Relaxed structures: NiAu4

Films of NiAu4 with (110) faces were cut to different thicknesses. Each has the bulk's composition, and bare surfaces. Indices refer to the conventional cell of the ordered crystal (I4/m). On the cubic axes of the simpler crystal in which Ni and Au aren't told apart, (110) is of the type {210}. The in-plane lattice was held at the bulk's, and all atoms relaxed.

NiAu4 (I4/m), relaxed in PBEsol (VASP):
{"group": "I4/m", "cell": {"a": 6.316, "c": 3.94}, "sites": [["Au", "8h", 0.1021, 0.7053, 0.5], ["Ni", "2a", 0, 0, 0]]}

NiAu4 (I4/m), relaxed in AM05 (SIESTA):
{"group": "I4/m", "cell": {"a": 6.416, "c": 3.862}, "sites": [["Au", "8h", 0.1001, 0.7072, 0.5], ["Ni", "2a", 0, 0, 0]]}

The (110) surface of NiAu4 (I4/m), 4.5 Å film, relaxed in r2SCAN (VASP):
5
Lattice="4.9473 0.0382 0 -1.584 3.5903 0 0 0 16.5441" pbc="T T F"
Au 2.765 3.364 6.694
Au 1.823 0.804 7.272
Ni -0.792 1.795 8.272
Au 1.54 2.824 9.273
Au 0.598 0.264 9.85

The (110) surface of NiAu4 (I4/m), 4.5 Å film, relaxed in PBEsol (VASP):
5
Lattice="4.8811 0.0005 0 -1.5903 3.6044 0 0 0 16.5441" pbc="T T F"
Au 2.674 3.333 6.719
Au 1.783 0.787 7.293
Ni -0.795 1.802 8.272
Au 1.508 2.818 9.251
Au 0.617 0.272 9.825

The (110) surface of NiAu4 (I4/m), 4.5 Å film, relaxed in AM05 (SIESTA):
5
Lattice="4.9307 0.066 0 -1.5581 3.5315 0 0 0 16.5441" pbc="T T F"
Au 2.743 3.32 6.645
Au 1.77 0.781 7.289
Ni -0.779 1.766 8.272
Au 1.603 2.817 9.255
Au 0.63 0.278 9.899

The (110) surface of NiAu4 (I4/m), 8.9 Å film, relaxed in r2SCAN (VASP):
10
Lattice="4.9473 0.0382 0 -1.584 3.5903 0 0 0 21.0097" pbc="T T F"
Au 2.866 3.409 6.655
Au 1.903 0.84 7.23
Ni -0.658 1.854 8.257
Au 1.707 2.898 9.136
Au 0.794 0.35 9.979
Au 3.361 1.483 11.031
Au 0.865 2.526 11.873
Ni 3.229 3.569 12.753
Au 2.252 0.994 13.78
Au -0.294 2.015 14.355

The (110) surface of NiAu4 (I4/m), 8.9 Å film, relaxed in PBEsol (VASP):
10
Lattice="4.8811 0.0005 0 -1.5903 3.6044 0 0 0 21.0097" pbc="T T F"
Au 2.749 3.366 6.708
Au 1.837 0.81 7.299
Ni -0.694 1.847 8.301
Au 1.647 2.88 9.163
Au 0.781 0.344 10.001
Au 3.305 1.458 11.009
Au 0.849 2.528 11.847
Ni 3.19 3.56 12.709
Au 2.249 0.992 13.711
Au -0.254 2.041 14.301

The (110) surface of NiAu4 (I4/m), 8.9 Å film, relaxed in AM05 (SIESTA):
10
Lattice="4.9307 0.066 0 -1.5581 3.5315 0 0 0 21.0097" pbc="T T F"
Au 2.795 3.343 6.609
Au 1.806 0.797 7.261
Ni -0.7 1.801 8.267
Au 1.725 2.871 9.134
Au 0.795 0.351 9.982
Au 3.357 1.481 11.028
Au 0.868 2.493 11.876
Ni 3.293 3.562 12.743
Au 2.346 1.035 13.749
Au -0.201 2.021 14.401

The (110) surface of NiAu4 (I4/m), 13.4 Å film, relaxed in r2SCAN (VASP):
15
Lattice="4.9473 0.0382 0 -1.584 3.5903 0 0 0 25.4752" pbc="T T F"
Au 2.828 3.392 6.618
Au 1.862 0.822 7.199
Ni -0.706 1.833 8.251
Au 1.692 2.891 9.099
Au 0.796 0.351 9.948
Au 3.366 1.485 10.966
Au 0.848 2.519 11.858
Ni 0 0 12.738
Au 2.515 1.11 13.617
Au -0.003 2.143 14.509
Au 2.568 3.277 15.527
Au 1.671 0.737 16.377
Ni 4.07 1.796 17.225
Au 1.501 2.807 18.276
Au 0.535 0.236 18.857

The (110) surface of NiAu4 (I4/m), 13.4 Å film, relaxed in PBEsol (VASP):
15
Lattice="4.8811 0.0005 0 -1.5903 3.6044 0 0 0 25.4752" pbc="T T F"
Au 2.735 3.36 6.704
Au 1.821 0.803 7.304
Ni -0.712 1.839 8.314
Au 1.647 2.88 9.161
Au 0.791 0.349 10.008
Au 3.311 1.461 10.981
Au 0.831 2.519 11.872
Ni 0 0 12.738
Au 2.46 1.085 13.603
Au -0.02 2.144 14.494
Au 2.5 3.256 15.467
Au 1.644 0.725 16.314
Ni 4.003 1.766 17.161
Au 1.47 2.802 18.171
Au 0.556 0.245 18.771

The (110) surface of NiAu4 (I4/m), 13.4 Å film, relaxed in AM05 (SIESTA):
15
Lattice="4.9307 0.066 0 -1.5581 3.5315 0 0 0 25.4752" pbc="T T F"
Au 2.768 3.331 6.57
Au 1.778 0.785 7.229
Ni -0.727 1.789 8.244
Au 1.718 2.868 9.096
Au 0.798 0.352 9.951
Au 3.358 1.481 10.968
Au 0.853 2.486 11.858
Ni 0 0 12.738
Au 2.52 1.112 13.617
Au 0.015 2.116 14.507
Au 2.575 3.246 15.524
Au 1.654 0.73 16.379
Ni 4.099 1.809 17.231
Au 1.594 2.813 18.246
Au 0.604 0.267 18.905
